Relaxed crystal structures

Cd4NiO5 (C2/m), relaxed in r2SCAN+U:
{"group": "C2/m", "cell": {"a": 10.818, "b": 3.248, "c": 8.008, "beta": 119.57}, "sites": [["Ni", "2a", 0, 0, 0], ["Cd", "4i", 0.3985, 0, 0.6039], ["Cd", "4i", 0.8011, 0, 0.1941], ["O", "4i", 0.1914, 0, 0.2826], ["O", "4i", 0.5897, 0, 0.912], ["O", "2c", 0, 0, 0.5]]}

NiIn2O4 (Imma), relaxed in r2SCAN+U:
{"group": "Imma", "cell": {"a": 6.356, "b": 6.235, "c": 8.799}, "sites": [["Ni", "4a", 0, 0, 0], ["In", "4d", 0.25, 0.25, 0.75], ["In", "4e", 0, 0.25, 0.3788], ["O", "8h", 0, 0.9845, 0.2378], ["O", "8i", 0.2251, 0.25, 0.994]]}

HgNi2O3 (R-3m), relaxed in r2SCAN+U:
{"group": "R-3m", "cell": {"a": 3.08, "c": 25.164}, "sites": [["Hg", "3a", 0, 0, 0], ["Ni", "6c", 0, 0, 0.2136], ["O", "6c", 0, 0, 0.0793], ["O", "3b", 0, 0, 0.5]]}

HgNi4O5 (P63/mmc), relaxed in r2SCAN+U:
{"group": "P6_3/mmc", "cell": {"a": 3.03, "c": 26.373}, "sites": [["Hg", "2c", "1/3", "2/3", 0.25], ["Ni", "4f", "1/3", "2/3", 0.0448], ["Ni", "4e", 0, 0, 0.1349], ["O", "2a", 0, 0, 0], ["O", "4f", "1/3", "2/3", 0.9106], ["O", "4f", "1/3", "2/3", 0.1742]]}

HgNi3O4 (Pmmm), relaxed in r2SCAN+U:
{"group": "Pmmm", "cell": {"a": 4.311, "b": 3.063, "c": 6.408}, "sites": [["Hg", "1a", 0, 0, 0], ["Ni", "1c", 0, 0, 0.5], ["Ni", "2t", 0.5, 0.5, 0.2695], ["O", "1b", 0.5, 0, 0], ["O", "1d", 0.5, 0, 0.5], ["O", "2r", 0, 0.5, 0.291]]}
